Relaxed structures from a DFT study of interstitial H in amorphous In-Ga oxide (In:Ga = 1:5)

They can include metastable forms and reference structures, such as a clean host or a free molecule. Learned potentials proposed many of the starting structures, and made any amorphous part.

A periodic cell (Ga60HIn12O108, charge +1), relaxed in r2SCAN:
181
Lattice="13.0556 0 0 0 13.0556 0 0 0 13.0556" pbc="T T T"
O 0.133 6.943 0.024
In 7.834 7.776 0.125
O 11.57 5.053 0.266
Ga 11.309 7.092 0.285
O 11.417 9.192 0.259
O 9.327 11.756 0.266
H 1.305 2.574 0.504
O 9.542 6.564 0.487
Ga 0.333 4.926 0.608
O 0.353 2.71 0.677
In 2.05 7.65 0.782
Ga 4.528 9.264 0.755
O 5.792 3.322 0.948
O 4.56 0.616 0.988
O 2.165 5.501 1.027
O 7.17 5.857 0.999
Ga 4.175 2.39 1.12
Ga 5.548 5.135 1.133
O 9.173 3.698 1.335
O 8.61 9.297 1.332
O 3.807 10.907 1.279
O 6.549 12.047 1.379
O 12.576 11.197 1.648
O 10.19 0.681 1.742
Ga 1.683 10.998 1.73
Ga 8.74 5.437 1.761
O 3.818 8.111 1.987
O 1.161 9.187 2.003
Ga 12.283 9.322 2.019
O 11.664 7.484 2.149
Ga 4.847 12.22 2.102
In 8.494 12.129 2.214
O 0.027 0.701 2.316
O 3.016 3.089 2.32
O 0.288 4.44 2.592
Ga 11.585 12.62 2.553
Ga 0.065 2.53 2.732
Ga 2.841 4.941 2.672
O 4.637 5.558 2.657
O 6.63 7.857 2.772
In 9.351 2.287 2.877
Ga 7.922 9.07 3.053
Ga 4.967 7.338 3.23
O 10.269 11.39 3.152
O 2.055 11.915 3.255
O 9.328 5.878 3.436
O 8.112 0.744 3.568
O 11.382 2.737 3.57
O 1.481 6.792 3.62
Ga 10.594 7.244 3.595
O 7.627 10.785 3.622
O 7.624 3.704 3.772
O 12.247 9.423 3.939
O 4.774 11.887 3.895
Ga 0.901 0.169 4.006
O 9.516 8.685 3.961
O 1.306 2.012 4.128
Ga 0.247 5.578 4.088
O 4.76 2.095 4.279
Ga 3.039 2.667 4.437
O 2.79 4.553 4.503
In 1.113 8.642 4.457
Ga 10.592 10.135 4.468
O 12.178 12.779 4.465
Ga 6.207 11.012 4.738
Ga 6.141 3.117 4.785
Ga 8.544 4.913 4.823
O 11.754 6.454 4.804
O 4.14 7.2 4.905
Ga 3.191 11.553 4.894
O 5.867 9.321 5.148
O 2.795 9.708 5.071
Ga 11.602 3.435 5.248
Ga 7.952 0.502 5.352
O 0.109 4.34 5.524
O 9.812 3.789 5.57
O 5.501 4.666 5.629
O 1.918 12.747 5.584
Ga 3.812 5.559 5.757
Ga 4.29 8.825 5.817
O 7.391 2.186 6.049
O 6.877 12.223 5.977
Ga 11.233 12.733 6.029
O 9.646 0.675 6.109
O 10.606 10.99 6.106
O 7.992 5.831 6.267
O 0.365 8.193 6.446
O 2.682 2.692 6.499
Ga 11.793 7.345 6.5
O 10.281 8.414 6.494
O 4.195 11.577 6.565
Ga 9.584 2.426 6.835
O 11.494 2.402 6.774
Ga 1.355 3.945 6.867
O 2.298 5.49 7.008
Ga 6.352 5.48 7.154
Ga 1.304 12.39 7.247
O 5.108 1.304 7.337
O 12.628 13.027 7.261
Ga 5.648 12.594 7.362
O 4.629 6.302 7.483
In 9.029 7.064 7.75
O 4.429 9.019 7.654
Ga 10.324 9.989 7.694
O 11.113 6.256 7.799
Ga 3.417 1.735 7.892
Ga 6.867 2.121 7.879
O 1.813 10.761 7.872
Ga 12.587 1.704 8.058
O 6.17 3.848 8.166
Ga 3.674 10.642 8.256
O 7.256 0.355 8.403
O 8.764 2.617 8.444
O 0.601 3.201 8.422
O 6.956 6.848 8.363
In 0.77 9.014 8.365
O 1.961 0.63 8.454
Ga 3.075 6.2 8.553
Ga 5.571 7.992 8.721
O 9.032 9.039 8.671
O 11.81 9.425 8.673
O 10.104 11.77 8.675
O 5.031 11.791 8.918
O 2.271 7.762 8.979
O 11.52 1.192 9.41
Ga 8.571 12.605 9.387
O 9.259 5.774 9.485
O 4.012 2.353 9.573
Ga 5.016 3.934 9.598
Ga 11.184 5.834 9.62
O 0.125 5.798 9.707
O 3.467 4.905 9.819
O 6.354 9.271 9.857
Ga 11.294 12.426 10.026
O 3.369 10.165 10.121
Ga 1.301 0.435 10.245
In 10.004 2.467 10.175
Ga 0.207 3.924 10.218
O 11.38 4.034 10.218
O 4.529 7.408 10.182
Ga 8.171 9.488 10.187
Ga 5.894 11.021 10.319
O 0.095 12.13 10.323
O 7.737 11.32 10.372
Ga 11.634 9.053 10.496
Ga 7.911 5.293 10.584
O 0.459 8.817 10.649
Ga 2.944 8.414 10.672
O 9.543 0.408 10.761
O 6.366 4.175 10.826
O 0.575 2.016 10.942
O 11.361 7.257 11.031
O 2.868 0.142 11.145
Ga 0.41 6.944 11.155
O 11.069 10.707 11.162
Ga 4 1.561 11.26
O 7.247 6.79 11.355
O 5.777 1.305 11.611
O 8.812 3.895 11.591
O 2.246 6.924 11.627
Ga 5.485 7.102 11.692
O 8.941 8.977 11.733
O 0.913 4.505 11.866
In 2.948 4.901 11.933
O 5.34 11.615 11.947
In 3.255 11.271 11.958
Ga 12.512 1.688 12.378
O 10.751 2.296 12.351
In 7.058 2.839 12.384
O 11.729 0.046 12.479
O 3.424 2.847 12.476
O 3.138 9.111 12.525
In 12.633 11.23 12.479
O 4.668 5.804 12.706
Ga 9.792 0.448 12.811
O 5.873 8.539 12.838
Ga 10.219 3.975 12.864
Ga 6.27 13.043 12.883
O 7.944 1.052 13.049
Ga 9.735 10.035 13.013
O 1.518 11.504 13.023

A periodic cell (Ga60HIn12O108, charge +1), relaxed in HSE06:
181
Lattice="13.0556 0 0 0 13.0556 0 0 0 13.0556" pbc="T T T"
O 0.133 6.917 0.027
O 1.558 11.513 0.012
In 7.86 7.769 0.098
O 11.575 5.043 0.278
Ga 11.315 7.085 0.338
O 11.389 9.096 0.258
O 9.345 11.74 0.291
H 1.296 2.553 0.522
O 9.548 6.535 0.485
Ga 0.336 4.918 0.608
O 0.349 2.699 0.681
Ga 4.541 9.234 0.724
In 2.038 7.64 0.761
O 5.815 3.319 0.903
O 4.591 0.599 0.999
O 2.162 5.495 1.037
Ga 4.204 2.376 1.085
Ga 5.572 5.127 1.098
O 7.166 5.912 1.061
O 8.624 9.262 1.33
O 3.861 10.864 1.335
O 9.179 3.714 1.363
O 6.565 12.038 1.361
O 12.393 11.186 1.59
O 10.171 0.688 1.73
Ga 1.911 10.918 1.716
Ga 8.739 5.447 1.781
O 3.801 8.078 1.933
O 1.159 9.21 1.928
Ga 12.295 9.33 2.002
Ga 4.894 12.213 2.122
O 11.681 7.481 2.188
In 8.489 12.138 2.221
O 13.051 0.695 2.317
O 3.051 3.054 2.292
O 0.286 4.434 2.598
Ga 2.88 4.881 2.633
O 4.649 5.54 2.619
Ga 11.553 12.615 2.557
Ga 0.051 2.522 2.743
O 6.568 7.938 2.797
In 9.353 2.287 2.872
Ga 7.924 9.076 3.046
Ga 4.939 7.316 3.194
O 2.059 11.88 3.245
O 10.216 11.464 3.253
O 9.313 5.906 3.453
O 8.114 0.76 3.567
O 11.371 2.736 3.582
Ga 10.595 7.256 3.619
O 7.595 10.787 3.597
O 1.443 6.846 3.681
O 7.63 3.711 3.791
O 12.26 9.46 3.929
O 4.782 11.872 3.907
Ga 0.902 0.143 3.971
O 9.526 8.709 3.962
O 1.327 1.986 4.091
Ga 0.247 5.586 4.083
O 4.764 2.104 4.301
Ga 3.04 2.656 4.443
O 2.8 4.548 4.467
In 1.076 8.659 4.533
Ga 10.601 10.152 4.484
O 12.191 12.769 4.464
Ga 6.146 3.125 4.79
Ga 8.542 4.926 4.835
O 11.748 6.455 4.824
Ga 6.218 11.005 4.76
O 4.154 7.199 4.884
Ga 3.193 11.544 4.899
O 2.803 9.696 5.066
Ga 7.961 0.507 5.349
Ga 11.588 3.448 5.254
O 5.906 9.344 5.264
O 0.11 4.328 5.509
O 9.805 3.801 5.58
O 5.5 4.672 5.623
O 1.906 12.726 5.562
Ga 3.812 5.559 5.733
Ga 4.302 8.812 5.812
O 6.877 12.241 5.976
Ga 11.24 12.731 6.018
O 9.653 0.676 6.106
O 7.399 2.184 6.055
O 10.638 10.985 6.137
O 7.988 5.84 6.277
O 2.673 2.684 6.487
Ga 11.777 7.34 6.519
O 0.336 8.209 6.489
O 10.277 8.414 6.518
O 4.184 11.594 6.572
Ga 9.572 2.43 6.833
O 11.475 2.422 6.779
Ga 1.348 3.936 6.858
O 2.307 5.467 6.992
Ga 6.344 5.493 7.148
Ga 1.298 12.401 7.23
O 12.631 13.054 7.249
O 5.112 1.3 7.356
Ga 5.651 12.594 7.367
O 4.619 6.303 7.459
O 4.395 9.008 7.656
Ga 10.34 9.986 7.721
O 11.096 6.255 7.808
In 9.015 7.075 7.761
O 1.796 10.765 7.849
Ga 3.417 1.735 7.879
Ga 6.872 2.12 7.88
Ga 12.557 1.714 8.055
O 6.169 3.85 8.152
Ga 3.661 10.643 8.234
O 6.937 6.869 8.348
O 7.26 0.356 8.411
O 1.975 0.623 8.444
O 0.595 3.192 8.409
In 0.771 9.03 8.391
O 8.769 2.607 8.451
Ga 3.076 6.198 8.53
Ga 5.566 8.018 8.719
O 9.019 9.052 8.665
O 11.817 9.431 8.714
O 10.114 11.761 8.731
O 5.031 11.771 8.911
O 2.252 7.739 8.979
O 11.515 1.194 9.419
Ga 8.578 12.614 9.396
O 9.249 5.78 9.485
O 3.996 2.372 9.556
Ga 5.019 3.939 9.581
Ga 11.181 5.842 9.62
O 0.133 5.782 9.714
O 3.492 4.93 9.818
O 6.357 9.286 9.856
O 3.312 10.16 10.087
Ga 11.302 12.438 10.073
Ga 1.293 0.46 10.224
In 10.01 2.473 10.179
Ga 0.2 3.926 10.212
O 11.376 4.037 10.203
O 4.529 7.436 10.183
Ga 8.174 9.509 10.183
Ga 5.9 11.033 10.317
O 0.107 12.149 10.341
O 7.732 11.335 10.377
Ga 11.671 9.061 10.54
Ga 7.918 5.275 10.584
Ga 2.924 8.406 10.661
O 0.49 8.801 10.655
O 9.535 0.427 10.769
O 6.382 4.144 10.798
O 0.565 2.032 10.93
O 11.383 7.255 10.998
O 2.851 0.157 11.133
Ga 3.993 1.566 11.232
Ga 0.403 6.931 11.158
O 11.126 10.706 11.229
O 7.246 6.755 11.369
O 5.758 1.283 11.595
O 8.805 3.891 11.603
O 2.247 6.927 11.648
Ga 5.488 7.094 11.678
O 8.936 8.997 11.727
O 0.924 4.493 11.868
In 2.947 4.902 11.922
In 3.22 11.269 11.883
O 5.301 11.603 11.938
In 7.053 2.804 12.338
O 11.714 0.084 12.423
Ga 12.496 1.726 12.363
O 10.74 2.321 12.353
O 3.445 2.848 12.456
O 3.145 9.138 12.507
In 12.663 11.31 12.531
O 4.681 5.779 12.675
Ga 9.775 0.436 12.81
O 5.889 8.516 12.827
Ga 10.205 3.989 12.883
Ga 6.247 13.031 12.875
O 7.925 1.035 13.019
Ga 9.762 10.02 13.021

A periodic cell (Ga60HIn12O108, charge -1), relaxed in r2SCAN:
181
Lattice="13.0556 0 0 0 13.0556 0 0 0 13.0556" pbc="T T T"
In 7.869 7.764 0.069
O 7.924 1.092 0.17
O 9.297 11.773 0.197
O 11.639 5.089 0.319
O 9.518 6.465 0.514
Ga 11.322 7.042 0.458
O 11.185 9.012 0.496
Ga 0.374 4.661 0.617
O 0.237 2.771 0.743
In 1.956 7.691 0.688
Ga 4.625 9.183 0.912
O 4.585 0.643 1.021
O 5.839 3.384 0.972
O 2.087 5.506 0.98
Ga 4.194 2.432 1.101
Ga 5.527 5.179 1.195
O 3.9 10.874 1.248
O 8.489 9.341 1.253
O 9.154 3.732 1.376
O 7.073 6.106 1.391
O 6.562 12.062 1.428
O 12.534 11.142 1.575
O 10.191 0.653 1.73
Ga 1.46 11.011 1.76
Ga 8.685 5.441 1.853
O 3.593 8.069 1.959
O 1.069 9.166 2.106
Ga 12.178 9.285 2.062
Ga 4.846 12.202 2.114
In 8.517 12.175 2.186
O 0.09 0.571 2.297
O 3.101 3.136 2.35
O 11.752 7.315 2.288
Ga 11.591 12.58 2.507
Ga 0.199 2.438 2.578
O 6.082 8.517 2.619
O 0.499 4.413 2.706
Ga 2.641 4.967 2.71
O 4.513 5.59 2.663
In 9.407 2.27 2.857
Ga 7.782 9.173 2.936
O 10.268 11.327 3.04
Ga 4.768 7.365 3.187
O 2.043 11.847 3.269
O 11.488 2.676 3.375
O 9.345 5.877 3.508
O 8.258 0.735 3.676
Ga 10.569 7.295 3.667
O 7.668 10.856 3.654
O 7.716 3.68 3.812
O 1.483 6.724 3.765
O 9.37 8.684 3.881
O 4.769 11.868 3.916
Ga 0.897 0.124 4.022
O 1.402 1.943 4.041
O 12.101 9.359 3.972
Ga 0.156 5.559 4.151
O 4.852 2.093 4.314
Ga 3.118 2.662 4.359
In 1.101 8.653 4.4
O 12.185 12.638 4.427
Ga 10.444 10.161 4.463
O 2.828 4.52 4.554
Ga 6.209 3.145 4.808
Ga 6.239 11.048 4.762
Ga 8.734 4.8 4.876
O 11.708 6.457 4.875
O 4.188 7.23 4.941
Ga 3.187 11.533 4.925
Ga 11.796 3.032 5.119
O 2.826 9.684 5.062
O 5.989 9.391 5.359
Ga 8.073 0.526 5.46
O 10.014 3.564 5.472
O 0.05 4.267 5.555
O 5.567 4.727 5.585
O 1.861 12.686 5.619
Ga 3.836 5.57 5.761
Ga 4.348 8.866 5.833
O 10.384 11.12 6.044
O 6.913 12.28 5.984
Ga 11.329 12.84 6.037
O 7.461 2.242 6.133
O 12.257 1.648 6.241
O 9.718 0.798 6.309
O 8.148 5.593 6.383
O 0.374 8.255 6.428
O 10.285 8.475 6.41
O 2.736 2.668 6.49
Ga 11.807 7.417 6.491
O 4.218 11.588 6.578
Ga 1.414 3.921 6.786
Ga 9.436 2.573 6.94
O 2.303 5.495 6.995
Ga 6.381 5.452 7.15
Ga 1.265 12.358 7.295
O 5.132 1.286 7.358
Ga 5.7 12.584 7.384
O 4.637 6.277 7.496
O 12.49 12.333 7.456
Ga 10.292 10.043 7.606
H 10.876 3.319 7.698
In 9.045 7.075 7.733
O 4.419 9.018 7.676
O 11.109 6.359 7.802
Ga 3.426 1.7 7.882
O 1.877 10.747 7.91
Ga 6.824 2.116 7.958
Ga 12.155 2.32 7.952
O 6.063 3.844 8.138
O 6.972 6.899 8.247
Ga 3.707 10.652 8.289
O 7.294 0.346 8.416
O 0.585 3.314 8.381
In 0.782 9.036 8.356
O 2.004 0.586 8.452
O 8.608 2.724 8.563
Ga 3.065 6.194 8.553
O 9.046 9.052 8.613
O 11.803 9.578 8.635
Ga 5.574 7.992 8.702
O 10.049 11.746 8.746
O 5.072 11.792 8.932
O 2.305 7.781 8.965
O 11.401 1.226 9.175
Ga 11.698 12.43 9.176
O 9.239 5.745 9.447
Ga 8.599 12.679 9.51
O 3.999 2.317 9.579
Ga 4.973 3.92 9.614
Ga 11.185 5.848 9.591
O 0.139 5.815 9.677
O 3.435 4.895 9.83
O 6.377 9.261 9.84
Ga 8.196 9.514 10.134
Ga 1.337 0.522 10.225
In 9.971 2.52 10.23
Ga 0.235 3.958 10.2
O 11.396 4.037 10.154
O 4.555 7.38 10.166
O 3.455 10.173 10.166
Ga 5.904 11.006 10.346
O 0.121 12.179 10.264
Ga 11.618 9.032 10.433
O 7.753 11.318 10.38
O 0.452 8.831 10.549
Ga 7.917 5.243 10.563
Ga 2.981 8.419 10.675
O 6.384 4.109 10.785
O 9.242 0.687 10.866
O 0.489 2.034 10.89
O 11.327 7.255 10.887
Ga 0.381 6.973 11.12
O 2.85 0.137 11.205
Ga 4.031 1.526 11.273
O 7.226 6.68 11.411
O 11.069 10.503 11.367
O 5.814 1.288 11.619
O 2.233 6.925 11.582
O 8.809 3.96 11.664
Ga 5.471 7.098 11.7
O 8.91 8.947 11.681
O 0.912 4.512 11.834
In 2.938 4.915 11.962
O 5.383 11.654 11.957
In 3.321 11.227 12.069
In 12.649 11.392 12.322
O 10.751 2.38 12.351
In 7.078 2.823 12.396
O 3.547 2.89 12.435
Ga 12.542 1.78 12.461
O 3.201 9.072 12.536
O 11.747 0.144 12.578
O 4.688 5.788 12.72
Ga 9.791 0.475 12.77
O 5.878 8.511 12.817
Ga 6.294 0.004 12.934
Ga 10.233 4.044 12.934
Ga 9.764 10.055 12.91
O 0.07 7.146 12.976
O 1.51 11.424 13.022

A periodic cell (Ga60HIn12O108, charge -1), relaxed in HSE06:
181
Lattice="13.0556 0 0 0 13.0556 0 0 0 13.0556" pbc="T T T"
O 7.9 1.087 0.132
In 7.843 7.763 0.134
O 9.299 11.759 0.214
O 11.634 5.098 0.311
Ga 11.335 7.049 0.508
Ga 0.366 4.663 0.62
O 9.535 6.518 0.594
O 11.19 9.005 0.552
In 1.965 7.666 0.724
O 0.211 2.777 0.751
Ga 4.491 9.236 0.754
O 5.798 3.344 0.938
O 4.559 0.634 1
O 2.082 5.514 0.991
Ga 4.159 2.415 1.073
Ga 5.502 5.141 1.15
O 7.11 5.928 1.163
O 3.841 10.908 1.22
O 8.49 9.34 1.298
O 9.211 3.731 1.422
O 6.54 12.078 1.42
O 12.563 11.148 1.568
O 10.178 0.645 1.719
Ga 1.51 11.016 1.724
Ga 8.684 5.432 1.863
O 3.718 8.095 1.951
O 1.122 9.17 2.057
Ga 12.241 9.29 2.065
Ga 4.822 12.205 2.096
In 8.503 12.138 2.183
O 0.078 0.583 2.296
O 3.089 3.113 2.339
O 11.804 7.318 2.327
Ga 11.593 12.584 2.487
Ga 0.188 2.444 2.587
O 4.514 5.569 2.623
O 0.494 4.418 2.706
Ga 2.666 4.935 2.692
O 6.474 8.018 2.822
In 9.421 2.246 2.857
Ga 7.882 9.109 3.024
O 10.277 11.346 3.045
Ga 4.866 7.321 3.187
O 2.045 11.852 3.252
O 11.482 2.673 3.39
O 9.317 5.895 3.521
O 7.643 10.823 3.629
O 8.265 0.722 3.665
Ga 10.588 7.261 3.669
O 7.709 3.682 3.825
O 1.474 6.753 3.781
O 9.501 8.714 3.918
O 4.754 11.866 3.893
Ga 0.893 0.117 4.005
O 1.399 1.935 4.033
O 12.208 9.429 3.968
Ga 0.174 5.565 4.152
O 4.839 2.104 4.33
Ga 3.104 2.657 4.365
In 1.105 8.65 4.449
O 12.181 12.647 4.423
O 2.832 4.52 4.534
Ga 10.55 10.2 4.457
Ga 6.23 11.063 4.742
Ga 6.199 3.153 4.806
Ga 8.716 4.807 4.887
O 11.719 6.451 4.889
O 4.172 7.223 4.916
Ga 3.181 11.532 4.918
Ga 11.782 3.05 5.126
O 2.81 9.688 5.08
O 5.936 9.414 5.307
Ga 8.066 0.53 5.447
O 10.003 3.575 5.482
O 0.055 4.265 5.548
O 5.563 4.727 5.588
O 1.851 12.674 5.604
Ga 3.835 5.571 5.746
Ga 4.333 8.845 5.819
O 6.899 12.289 5.966
Ga 11.336 12.85 6.035
O 7.456 2.234 6.128
O 10.436 11.101 6.059
O 12.231 1.668 6.245
O 9.712 0.79 6.292
O 8.143 5.6 6.396
O 2.721 2.669 6.489
Ga 11.791 7.388 6.519
O 0.35 8.238 6.456
O 10.274 8.446 6.479
O 4.207 11.608 6.575
Ga 1.403 3.919 6.793
Ga 9.434 2.558 6.933
O 2.309 5.481 6.985
Ga 6.379 5.464 7.146
Ga 1.269 12.365 7.285
O 5.131 1.287 7.378
Ga 5.694 12.587 7.377
O 4.634 6.274 7.479
O 12.499 12.365 7.453
Ga 10.299 10.028 7.627
H 10.865 3.348 7.696
O 4.427 9.02 7.662
O 11.094 6.323 7.816
In 9.038 7.076 7.768
Ga 3.424 1.712 7.878
O 1.872 10.75 7.895
Ga 6.829 2.114 7.951
Ga 12.137 2.342 7.951
O 6.084 3.851 8.141
O 6.958 6.931 8.223
Ga 3.704 10.649 8.268
O 7.291 0.34 8.413
O 1.999 0.597 8.441
O 0.57 3.322 8.385
In 0.785 9.043 8.35
Ga 3.073 6.194 8.529
O 8.617 2.7 8.557
O 11.822 9.603 8.649
Ga 5.579 8.022 8.717
O 9.067 9.051 8.669
O 10.052 11.752 8.749
O 2.299 7.77 8.941
O 5.074 11.773 8.919
O 11.389 1.24 9.165
Ga 11.694 12.451 9.159
O 9.225 5.76 9.48
Ga 8.602 12.681 9.506
O 3.994 2.353 9.564
Ga 4.993 3.94 9.608
Ga 11.175 5.852 9.607
O 0.126 5.807 9.706
O 3.467 4.926 9.825
O 6.383 9.286 9.848
O 3.404 10.174 10.142
Ga 1.306 0.547 10.202
In 9.964 2.521 10.232
Ga 0.211 3.96 10.213
O 11.378 4.037 10.154
O 4.553 7.426 10.179
Ga 8.2 9.515 10.177
Ga 5.922 11.03 10.339
O 0.098 12.206 10.266
Ga 11.644 9.043 10.434
O 7.759 11.329 10.391
O 0.476 8.819 10.532
Ga 7.922 5.268 10.621
Ga 2.938 8.415 10.647
O 6.391 4.124 10.793
O 9.25 0.687 10.859
O 0.464 2.043 10.893
O 11.338 7.274 10.873
Ga 0.368 6.975 11.135
O 2.831 0.175 11.162
Ga 4.015 1.557 11.248
O 7.225 6.734 11.406
O 11.089 10.47 11.415
O 5.787 1.294 11.61
O 2.224 6.929 11.59
O 8.8 3.967 11.701
Ga 5.47 7.102 11.704
O 8.873 8.957 11.739
O 0.914 4.501 11.844
In 2.924 4.925 11.934
O 5.341 11.652 11.941
In 3.266 11.278 11.977
O 10.743 2.384 12.342
In 12.635 11.419 12.337
In 7.06 2.821 12.386
O 3.512 2.898 12.418
Ga 12.525 1.787 12.467
O 3.113 9.102 12.507
O 11.73 0.155 12.585
O 4.665 5.783 12.69
Ga 9.769 0.46 12.768
Ga 6.26 0.014 12.928
O 5.848 8.506 12.86
Ga 10.238 4.03 12.955
O 0.074 7.147 12.989
Ga 9.762 10.029 12.963
O 1.502 11.47 12.991

A periodic cell (Ga60HIn12O108, charge -1), relaxed in r2SCAN:
181
Lattice="13.0556 0 0 0 13.0556 0 0 0 13.0556" pbc="T T T"
In 7.925 7.589 0.082
O 11.42 9.438 0.229
O 9.222 11.753 0.232
O 11.624 4.868 0.361
O 9.517 6.188 0.432
Ga 11.307 6.739 0.427
Ga 0.395 4.521 0.638
In 1.943 7.679 0.672
O 0.246 2.663 0.824
Ga 4.712 9.113 0.934
O 5.698 3.303 1.045
O 8.704 3.531 0.973
O 2.036 5.509 0.999
O 3.937 0.609 1.17
Ga 4.021 2.402 1.165
Ga 5.484 5.114 1.223
O 4.103 10.845 1.189
O 7.07 5.985 1.334
O 8.641 9.111 1.314
O 6.535 12.532 1.387
O 10.27 0.705 1.681
O 12.545 11.2 1.724
Ga 1.396 11.046 1.785
Ga 8.596 5.168 1.928
O 3.592 8.063 1.97
O 1.043 9.143 2.049
Ga 12.171 9.311 1.972
Ga 4.805 12.34 2.034
O 11.457 7.514 2.107
In 8.495 12.343 2.187
O 0.175 0.553 2.361
O 2.967 3.205 2.41
O 6.102 8.469 2.578
Ga 11.626 12.649 2.584
Ga 0.256 2.419 2.703
O 0.405 4.402 2.726
Ga 2.63 5.041 2.749
O 4.503 5.588 2.699
In 9.617 2.395 2.79
H 10.062 4.14 2.773
Ga 7.774 9.164 2.949
O 10.22 11.481 3.114
Ga 4.769 7.358 3.202
O 2.016 11.753 3.321
O 7.548 10.915 3.437
O 8.273 0.95 3.538
O 9.065 6.117 3.487
Ga 10.444 7.345 3.623
O 11.66 2.435 3.681
O 7.527 3.924 3.728
O 1.483 6.741 3.663
O 4.755 11.902 3.839
O 12.102 9.337 3.905
O 9.336 8.796 3.955
Ga 0.941 0.102 4.078
Ga 0.181 5.584 4.145
O 1.408 1.933 4.183
O 4.81 2.132 4.283
In 1.122 8.677 4.345
Ga 3.092 2.709 4.397
Ga 10.502 10.198 4.39
O 12.213 12.68 4.504
O 2.792 4.574 4.606
O 11.674 6.482 4.739
Ga 6.214 11.094 4.668
Ga 6.143 3.221 4.751
Ga 8.603 4.917 4.84
Ga 3.227 11.507 4.878
O 4.225 7.231 4.972
O 2.853 9.659 5.06
Ga 11.72 3.327 5.24
Ga 8.003 0.636 5.295
O 6.023 9.425 5.267
O 9.896 3.733 5.468
O 0.103 4.399 5.616
O 1.965 12.679 5.629
O 5.484 4.686 5.716
Ga 3.822 5.592 5.818
Ga 4.405 8.886 5.824
O 6.904 12.346 5.862
O 7.407 2.284 6.022
O 10.53 11.002 6.039
Ga 11.235 12.721 6.05
O 9.682 0.716 6.111
O 8.048 5.714 6.353
Ga 11.796 7.38 6.43
O 0.385 8.202 6.352
O 10.241 8.391 6.435
O 4.267 11.541 6.527
O 2.731 2.693 6.559
O 11.555 2.418 6.829
Ga 9.658 2.468 6.839
Ga 1.421 3.96 6.882
O 2.33 5.522 7.08
Ga 6.381 5.437 7.217
Ga 1.344 12.355 7.293
Ga 5.701 12.61 7.305
O 12.67 13 7.252
O 5.132 1.31 7.354
O 4.668 6.321 7.574
Ga 10.321 9.981 7.609
O 11.158 6.244 7.703
In 9.063 7.035 7.739
O 4.482 9.017 7.666
Ga 3.44 1.723 7.949
Ga 6.906 2.133 7.855
O 1.89 10.736 7.922
Ga 12.679 1.682 8.068
O 7.307 0.356 8.345
O 6.186 3.829 8.252
In 0.824 8.97 8.309
Ga 3.745 10.639 8.267
O 8.803 2.614 8.426
O 0.692 3.171 8.437
O 7.006 6.824 8.379
O 1.985 0.594 8.507
O 11.872 9.466 8.495
O 10.12 11.765 8.532
Ga 3.104 6.187 8.644
Ga 5.571 7.913 8.711
O 9.166 8.989 8.725
O 5.11 11.794 8.863
O 2.355 7.805 9.004
Ga 8.603 12.56 9.315
O 11.578 1.152 9.371
O 9.284 5.695 9.388
Ga 11.233 5.783 9.503
O 4.042 2.261 9.654
Ga 5.021 3.846 9.698
O 0.195 5.77 9.665
O 6.411 9.181 9.83
O 3.475 4.848 9.864
Ga 11.318 12.378 9.92
O 11.436 3.997 10.104
In 10.068 2.412 10.165
Ga 0.247 3.887 10.205
O 4.561 7.339 10.208
Ga 8.212 9.465 10.181
O 3.607 10.174 10.184
Ga 1.335 0.375 10.324
Ga 11.578 9.044 10.303
Ga 5.852 10.9 10.264
O 7.735 11.282 10.279
O 0.116 12.076 10.303
Ga 7.94 5.176 10.481
O 0.41 8.853 10.544
O 9.655 0.292 10.674
Ga 3.039 8.427 10.719
O 11.329 7.25 10.765
O 6.378 4.106 10.896
O 0.593 1.953 10.983
O 11.027 10.691 10.982
Ga 0.335 6.992 11.086
O 2.905 0.043 11.226
Ga 3.976 1.515 11.389
O 8.879 3.812 11.412
O 7.282 6.618 11.375
O 2.182 6.94 11.597
Ga 5.526 7.017 11.712
O 8.932 8.935 11.747
O 5.739 1.335 11.822
O 0.889 4.465 11.852
O 5.512 11.597 11.904
In 2.909 4.918 11.971
In 3.399 11.219 12.172
O 10.79 2.283 12.317
In 12.609 11.126 12.37
O 11.809 0.001 12.527
Ga 12.591 1.684 12.506
O 3.432 2.9 12.478
In 7.108 2.865 12.547
O 3.256 9.041 12.544
Ga 9.912 0.408 12.733
Ga 6.573 12.948 12.652
O 8.1 1.009 12.771
Ga 10.125 3.967 12.833
O 4.657 5.779 12.754
O 5.956 8.433 12.824
O 13.03 7.118 12.953
Ga 9.67 10.024 13.039
O 1.5 11.298 13.034
